Relaxed structures from a DFT study of interstitial H near the interface of Hf0.5Zr0.5O2/SiO2 on Si(001)

They can include metastable forms and reference structures, such as a clean host or a free molecule. Learned potentials proposed many of the starting structures, and made any amorphous part.

A periodic cell (H5Hf17O130Si122Zr16, charge +1), relaxed in HSE06:
290
Lattice="10.8885 0 0 0 10.8885 0 1.0861 -0.355 38.0228" pbc="T T T"
O 2.849 2.741 0.166
O 8.308 8.116 0.196
Si 4.021 3.868 0.329
Si 9.444 9.275 0.274
Si 1.977 7.061 0.409
Si 4.075 9.393 0.436
Si 1.58 1.763 0.465
Si 7.174 6.997 0.517
Si 7.487 1.8 0.558
Si 9.154 3.581 0.629
Si 2.805 0.061 1.631
Si 0.219 8.161 1.564
Si 8.461 0.028 1.713
Si 5.662 2.78 1.667
Si 3.006 5.474 1.745
Si 8.281 5.396 1.804
Si 5.611 8.214 1.764
Si 0.077 2.785 1.886
Si 4.255 1.384 2.989
Si 9.762 6.801 3.007
Si 1.51 9.542 3.015
Si 1.541 4.174 3.096
Si 4.327 6.814 3.145
Si 7.018 9.587 3.059
Si 9.76 1.298 3.201
Si 6.91 4.109 3.167
Si 5.614 0.037 4.394
Si 2.912 2.746 4.386
Si 8.333 2.713 4.445
Si 2.896 8.2 4.396
Si 8.386 8.175 4.376
Si 0.193 5.505 4.455
Si 5.629 5.471 4.543
Si 0.236 10.845 4.503
Si 1.591 1.378 5.794
Si 6.966 1.372 5.788
Si 4.236 4.086 5.81
Si 9.718 4.096 5.78
Si 7.044 6.841 5.809
Si 1.553 6.856 5.79
Si 4.272 9.55 5.77
Si 9.719 9.502 5.803
Si 8.348 0.004 7.115
Si 5.623 2.736 7.143
Si 11.089 2.735 7.134
Si 2.896 5.479 7.136
Si 5.648 8.196 7.139
Si 2.938 0.024 7.162
Si 8.38 5.455 7.166
Si 11.081 8.167 7.169
Si 4.304 1.382 8.526
Si 9.706 1.365 8.475
Si 1.551 4.119 8.491
Si 6.988 4.087 8.499
Si 4.283 6.813 8.491
Si 9.734 6.81 8.538
Si 1.56 9.533 8.501
Si 7.017 9.55 8.503
Si 11.046 -0.017 9.826
Si 8.338 2.71 9.849
Si 2.945 2.789 9.833
Si 5.685 0.026 9.867
Si 5.638 5.45 9.857
Si 11.091 5.446 9.883
Si 2.942 8.184 9.856
Si 8.358 8.181 9.874
Si 1.554 1.382 11.065
Si 9.678 4.086 11.19
Si 1.579 6.823 11.216
Si 6.981 6.819 11.215
Si 4.35 9.533 11.197
Si 7.021 1.359 11.283
Si 4.309 4.107 11.267
Si 9.698 9.539 11.262
Si 2.962 0.088 12.389
Si 11.054 2.655 12.424
Si 5.671 2.731 12.647
Si 2.962 5.517 12.599
Si 8.335 5.467 12.562
Si 5.679 8.178 12.63
Si 11.102 8.176 12.572
Si 8.324 -0.039 12.692
Si 1.525 4.04 13.697
Si 1.67 9.605 13.732
Si 4.277 1.308 13.915
Si 9.784 1.321 13.921
Si 9.725 6.817 13.925
Si 7.015 4.122 14.009
Si 4.259 6.908 14.047
Si 7.003 9.477 14.15
Si 2.622 2.513 15.045
Si 0.564 0.184 15.149
Si 10.929 5.178 15.053
Si 8.725 2.971 15.17
Si 3.287 8.768 15.195
Si 5.093 10.397 15.22
Si 5.864 5.755 15.309
Si 8.238 7.844 15.463
O 1.565 1.394 15.596
O 9.836 4.085 15.666
O 7.057 6.766 15.77
H 0.824 5.802 16.142
O 3.059 3.326 16.388
O 8.162 2.205 16.504
H 5.358 -0.063 16.624
O 11.214 10.247 16.554
O 5.158 5.36 16.727
O 2.504 8.644 16.666
O 8.908 8.091 16.961
Si 1.3 9.352 17.505
Si 2.588 3.381 17.927
Si 7.875 2.7 18.009
O 6.468 3.495 17.977
O 10.042 5.918 17.998
O 1.072 3.985 18.058
Si 5.318 4.615 18.133
Si 9.806 7.509 18.184
O 11.243 8.242 18.206
O 2.643 1.898 18.545
O 9.227 3.479 18.495
O 3.823 4.19 18.63
Si 10.508 4.493 18.616
O 1.981 10.243 18.677
O 7.548 1.463 18.973
O 5.93 5.547 19.317
Si 2.069 0.745 19.488
O 9.071 7.743 19.648
O 0.573 1.222 19.922
O 6.686 10.07 19.998
O 10.736 4.711 20.2
Si 7.568 0.53 20.27
O 9.146 0.193 20.517
O 2.961 0.592 20.827
Si 6.383 5.18 20.82
Si 10.413 0.98 21.094
O 7.836 4.556 21.125
Si 9.259 7.97 21.239
Hf 6.038 8.787 21.314
O 5.318 4.137 21.494
O 6.37 6.646 21.533
O 7.1 1.22 21.648
O 3.305 5.747 21.734
O 10.423 8.921 21.658
Zr 9.743 4.42 21.798
O 10.053 2.365 21.928
O 4.193 8.237 21.947
O 7.898 8.526 22.038
O 9.396 6.56 22.101
O 2.871 3.151 22.204
O 1.614 7.683 22.233
Si 3.931 4.352 22.253
O 11.082 0.255 22.392
Si 3.083 7.174 22.434
O 5.461 10.258 22.591
Hf 3.17 1.044 22.715
O 11.314 4.726 23.155
Zr 0.762 9.227 23.173
Zr 7.621 6.602 23.325
O 2.662 10.003 23.34
Hf 6.607 0.857 23.533
O 4.885 1.899 23.588
O 1.645 1.777 23.77
O 3.895 4.549 23.918
O 6.506 5.01 23.922
Hf 10.472 1.519 23.992
O 8.894 4.839 23.96
O 8.445 1.952 24.06
O 3.413 7.167 24.092
O 5.936 7.596 24.095
Hf 1.881 3.788 24.208
Zr 4.517 9.196 24.171
Zr 10.506 6.009 24.668
O 11.51 7.851 24.739
O 8.799 7.399 24.783
O 6.376 10.152 24.878
O 10.625 10.617 24.858
Hf 5.067 5.939 25.049
Zr 7.56 3.605 25.072
O 3.888 0.278 25.238
O 11.037 3.003 25.325
O 1.438 5.468 25.417
O 6.577 1.705 25.561
Zr 4.548 2.239 25.76
O 2.707 3.004 25.965
O 5.641 4.062 26.05
O 3.677 8.732 26.015
Hf 2.173 7.299 26.066
O 6.712 6.415 26.456
O 3.786 6.032 26.576
O 9.91 5.966 26.595
Zr 6.85 -0.167 26.773
Hf 8.504 7.448 26.783
O 8.574 9.618 26.776
Hf 10.561 10.375 26.896
O 1.536 0.711 27.016
O 8.024 3.79 26.968
O 1.363 9.116 27.01
Zr 3.181 10.442 27.01
O 9.951 1.395 27.187
Hf 0.972 2.646 27.228
O 4.664 1.121 27.495
O 5.783 9.386 27.695
Zr 6.547 4.992 27.963
O 1.879 6.794 28.087
O 10.119 7.875 28.078
O 7.226 1.208 28.274
O 10.433 3.894 28.264
O 2.26 3.721 28.414
Hf 8.871 2.526 28.45
Zr 3.382 5.416 28.55
O 4.919 3.818 28.598
O 8.17 6.149 28.566
Hf 10.103 5.848 28.828
O 5.189 6.484 28.913
Zr 0.958 8.488 29.049
O 3.147 9.554 28.971
O 10.668 10.269 28.996
Zr 5.57 1.998 29.292
Hf 5.442 8.413 29.406
O 0.915 1.861 29.487
O 7.309 3.521 29.483
O 3.669 1.513 29.991
O 5.484 -0.129 30.21
O 11.174 6.976 30.214
O 9.259 1.893 30.332
Hf 2.328 2.998 30.333
O 7.174 8.359 30.251
O 2.869 5.141 30.438
Zr 10.845 0.527 30.659
O 9.581 4.724 30.804
Hf 3.383 10.43 30.752
H 6.147 -0.275 30.912
O 1.208 9.435 30.934
O 4.396 8.649 31.118
O 5.819 2.611 31.358
Zr 7.916 3.328 31.486
O 1.926 0.938 31.779
O 1.045 3.779 31.775
Si 7.695 8.51 31.778
O 9.215 8.072 31.932
Si 10.568 4.594 32.068
O 3.489 3.458 32.161
O 7.094 5.014 32.158
Hf 11.194 7.96 32.201
O 7.431 10.072 32.187
O 9.869 0.109 32.37
O 2.403 7.294 32.385
Si 4.812 2.686 32.638
Zr 2.504 5.262 32.559
O 7.821 1.765 32.665
O 11.196 5.93 32.709
O 6.641 7.674 32.742
O 3.157 9.936 32.908
Si 8.376 0.29 32.963
O 4.229 1.21 33.025
O 4.78 6.103 33.043
Hf 4.031 8.042 33.14
Si 2.72 0.583 33.187
O 9.751 3.688 33.165
Si 6.427 6.068 33.154
O 5.406 3.4 33.969
O 11.117 8.749 33.998
O 1.871 0.872 34.477
O 2.45 5.287 34.5
O 8.137 0.08 34.565
O 7.165 5.936 34.589
Si 9.954 3.49 34.834
O 3.383 7.69 34.969
O 11.489 2.983 35.187
O 8.79 2.49 35.277
O 9.226 7.502 35.315
O 3.457 2.618 35.444
O 9.558 4.937 35.407
Si 5.088 2.862 35.498
Si 10.714 8.174 35.452
Si 7.774 1.264 35.622
O 6.172 1.629 35.595
Si 1.924 2.054 35.598
Si 8.44 6.115 35.588
Si 2.414 6.512 35.565
O 11.784 7.013 35.781
O 5.428 3.843 36.745
O 10.786 9.243 36.691
O 1.834 1.35 37.042
O 2.812 5.926 37.017
O 8.145 0.815 37.113
O 7.81 6.061 37.073
H 5.803 9.603 37.241
H 10.717 3.644 37.318
O 4.085 7.898 37.985

A periodic cell (H5Hf17O130Si122Zr16, charge -1), relaxed in HSE06:
290
Lattice="10.8885 0 0 0 10.8885 0 1.0861 -0.355 38.0228" pbc="T T T"
O 3.016 8.295 -0.001
O 2.853 2.743 0.223
Si 4.027 3.871 0.323
O 8.315 8.131 0.261
Si 9.457 9.285 0.288
Si 2.005 7.077 0.384
Si 1.589 1.749 0.467
Si 7.191 6.991 0.513
Si 4.106 9.42 0.457
Si 7.5 1.812 0.594
Si 9.172 3.586 0.647
Si 0.24 8.162 1.56
Si 8.479 0.034 1.737
Si 2.824 0.072 1.655
Si 5.67 2.797 1.684
Si 3.018 5.485 1.738
Si 8.296 5.401 1.819
Si 5.63 8.212 1.771
Si 0.092 2.779 1.895
Si 4.27 1.396 3.006
Si 9.781 6.808 3.011
Si 1.524 9.541 3.021
Si 1.557 4.179 3.093
Si 4.336 6.817 3.148
Si 7.032 9.588 3.069
Si 9.775 1.304 3.22
Si 6.922 4.118 3.183
Si 5.626 0.039 4.404
Si 2.923 2.756 4.395
Si 2.907 8.201 4.403
Si 8.402 8.178 4.384
Si 8.343 2.719 4.458
Si 0.206 5.505 4.457
Si 0.252 10.845 4.512
Si 5.637 5.48 4.553
Si 1.602 1.383 5.801
Si 6.976 1.374 5.798
Si 4.246 4.093 5.819
Si 9.729 4.102 5.788
Si 7.055 6.847 5.817
Si 1.563 6.857 5.796
Si 9.731 9.506 5.811
Si 4.281 9.553 5.778
Si 8.358 0.006 7.124
Si 0.209 2.737 7.142
Si 2.904 5.483 7.146
Si 5.657 8.199 7.148
Si 2.946 0.027 7.17
Si 5.63 2.738 7.151
Si 8.387 5.457 7.173
Si 11.09 8.168 7.176
Si 4.31 1.384 8.533
Si 9.712 1.369 8.485
Si 1.558 4.122 8.497
Si 6.994 4.089 8.506
Si 4.291 6.817 8.502
Si 9.741 6.813 8.545
Si 1.567 9.536 8.508
Si 7.026 9.553 8.51
Si 11.051 -0.017 9.834
Si 2.95 2.791 9.838
Si 5.692 0.027 9.873
Si 8.34 2.713 9.858
Si 11.095 5.446 9.889
Si 5.644 5.451 9.867
Si 2.948 8.187 9.864
Si 8.363 8.181 9.881
Si 1.557 1.386 11.07
Si 9.677 4.091 11.197
Si 1.582 6.824 11.22
Si 6.988 6.819 11.226
Si 4.358 9.535 11.204
Si 7.022 1.36 11.292
Si 4.313 4.107 11.274
Si 9.7 9.539 11.269
Si 2.971 0.094 12.389
Si 11.049 2.655 12.424
Si 2.962 5.516 12.603
Si 8.338 5.468 12.58
Si 5.684 8.178 12.64
Si 11.102 8.173 12.577
Si 8.322 -0.043 12.698
Si 5.672 2.73 12.658
Si 1.518 4.042 13.693
Si 1.676 9.608 13.719
Si 4.274 1.312 13.929
Si 9.78 1.321 13.92
Si 9.728 6.822 13.943
Si 7.015 4.118 14.023
Si 4.262 6.903 14.051
Si 7.004 9.475 14.165
Si 2.61 2.521 15.05
Si 0.561 0.177 15.135
Si 10.929 5.175 15.065
Si 8.717 2.955 15.19
Si 3.281 8.762 15.189
Si 5.088 10.395 15.228
Si 5.858 5.748 15.325
Si 8.242 7.846 15.491
O 1.559 1.389 15.578
O 9.832 4.077 15.647
O 7.056 6.765 15.752
H 0.827 5.792 16.153
O 3.022 3.367 16.368
O 8.161 2.181 16.511
O 11.194 10.217 16.512
H 5.353 -0.067 16.631
O 2.479 8.62 16.636
O 5.156 5.359 16.733
O 8.894 8.084 16.983
Si 1.283 9.339 17.489
Si 2.571 3.397 17.925
O 6.459 3.476 17.936
Si 7.869 2.683 18.029
O 10.028 5.915 18.001
O 1.06 4.007 18.059
Si 5.325 4.607 18.149
Si 9.793 7.502 18.224
O 11.234 8.231 18.186
O 2.626 1.893 18.472
O 9.225 3.475 18.461
O 3.821 4.185 18.614
O 1.972 10.256 18.613
Si 10.493 4.495 18.652
O 7.54 1.454 18.988
O 5.952 5.532 19.312
Si 2.064 0.751 19.448
O 9.08 7.755 19.673
O 0.57 1.231 19.869
O 6.706 10.036 19.968
O 10.71 4.702 20.221
Si 7.578 0.488 20.281
O 9.171 0.184 20.484
O 2.989 0.584 20.743
Si 6.394 5.158 20.835
Si 10.436 0.973 21.076
O 7.829 4.475 21.065
Si 9.226 7.96 21.29
Hf 6.003 8.763 21.301
O 5.29 4.13 21.457
O 6.406 6.613 21.544
O 4.144 8.147 21.494
O 3.226 5.711 21.644
O 7.104 1.155 21.66
O 10.375 8.917 21.731
Zr 9.706 4.407 21.845
O 10.055 2.349 21.906
O 2.856 3.127 22.123
O 9.348 6.528 22.093
O 1.624 7.73 22.148
O 7.874 8.516 22.065
Si 3.885 4.351 22.192
O 11.165 0.258 22.334
Si 3.101 7.196 22.271
Hf 3.152 1.045 22.65
O 5.438 10.171 22.605
O 11.288 4.724 23.147
Zr 0.796 9.211 23.181
O 2.724 10.004 23.314
Zr 7.598 6.623 23.393
Hf 6.597 0.793 23.558
O 4.846 1.805 23.55
O 1.667 1.778 23.754
O 3.86 4.555 23.849
O 6.479 4.996 23.891
O 3.491 7.214 23.908
Hf 10.488 1.518 23.981
O 8.438 1.916 24.047
O 8.868 4.815 23.963
O 5.927 7.603 24.104
Hf 1.872 3.793 24.193
Zr 4.495 9.229 24.283
Zr 10.47 5.986 24.712
O 11.518 7.824 24.719
O 8.814 7.389 24.811
O 10.716 10.62 24.798
O 6.414 10.083 24.885
Hf 5.029 5.917 25.013
Zr 7.506 3.562 25.073
O 3.966 0.183 25.341
O 11.036 3.003 25.293
O 1.428 5.452 25.406
O 6.544 1.638 25.544
Zr 4.512 2.201 25.793
O 2.688 3.029 25.929
O 5.593 4.011 25.999
O 3.578 8.647 26.001
Hf 2.104 7.258 26.143
O 6.735 6.33 26.385
O 3.749 6.011 26.549
O 9.942 5.96 26.635
O 8.705 9.656 26.605
Hf 8.488 7.494 26.841
Zr 6.869 10.546 26.8
Hf 10.632 10.422 26.863
O 1.582 0.733 27.002
O 7.998 3.74 26.951
O 1.337 9.096 27.043
O 9.994 1.429 27.13
Zr 3.215 10.363 27.122
Hf 0.994 2.652 27.228
O 4.503 1.324 27.569
O 5.262 9.671 27.618
H 7.172 8.571 27.898
Zr 6.547 4.995 27.956
O 1.876 6.816 28.147
O 10.067 7.847 28.147
O 7.241 1.118 28.176
O 10.407 3.861 28.277
Hf 8.868 2.467 28.427
O 2.254 3.78 28.406
O 4.937 3.919 28.645
Zr 3.454 5.475 28.598
O 8.161 6.081 28.601
Hf 10.09 5.81 28.847
O 5.228 6.603 28.845
O 10.632 10.306 28.951
Zr 0.871 8.51 29.121
O 2.813 9.727 29.119
Zr 5.58 1.909 29.284
Hf 5.68 8.547 29.329
O 0.917 1.864 29.491
O 7.296 3.426 29.463
O 5.455 -0.135 29.98
O 3.709 1.625 30.083
O 9.228 1.851 30.327
Hf 2.319 3.027 30.303
O 11.123 6.915 30.267
O 7.303 8.388 30.374
O 2.879 5.152 30.467
Zr 10.866 0.486 30.674
Hf 3.644 10.506 30.726
O 9.563 4.656 30.855
O 4.485 8.591 30.999
O 11.721 9.377 31.025
O 5.83 2.605 31.375
Zr 7.9 3.262 31.462
O 1.932 0.859 31.766
O 1.049 3.741 31.783
Si 7.668 8.494 31.928
Si 10.567 4.533 32.099
O 3.474 3.446 32.197
O 7.116 4.977 32.184
O 9.129 7.919 32.197
Hf 11.107 7.885 32.24
O 2.404 7.266 32.348
O 9.873 0.163 32.409
O 7.45 10.014 32.421
Si 4.803 2.667 32.626
Zr 2.496 5.243 32.56
O 7.807 1.765 32.742
O 11.197 5.852 32.772
O 6.517 7.643 32.797
O 3.241 9.888 32.858
Si 8.395 0.297 33.027
O 4.229 1.186 33.019
O 4.762 5.999 33.047
Hf 4.093 7.993 33.001
Si 2.731 0.51 33.148
O 9.788 3.62 33.222
Si 6.409 6.007 33.166
O 5.406 3.361 33.98
O 11.157 8.756 34.038
O 1.919 0.806 34.477
O 2.447 5.279 34.526
O 7.204 5.917 34.598
O 8.237 0.117 34.656
Si 9.986 3.473 34.864
O 3.464 7.685 34.904
O 11.508 2.921 35.24
O 8.8 2.54 35.406
O 9.624 4.938 35.436
O 9.281 7.491 35.385
O 3.476 2.571 35.494
Si 5.099 2.835 35.494
Si 2.487 6.543 35.526
Si 10.767 8.181 35.472
Si 1.949 1.988 35.588
Si 8.484 6.1 35.58
Si 7.804 1.284 35.672
O 6.195 1.622 35.653
O 11.873 7.07 35.858
O 10.794 9.26 36.727
O 5.426 3.83 36.753
O 2.904 5.955 36.995
O 1.861 1.294 37.055
O 7.847 6.046 37.081
O 8.14 0.815 37.178
H 10.753 3.658 37.349
H 5.843 9.639 37.275
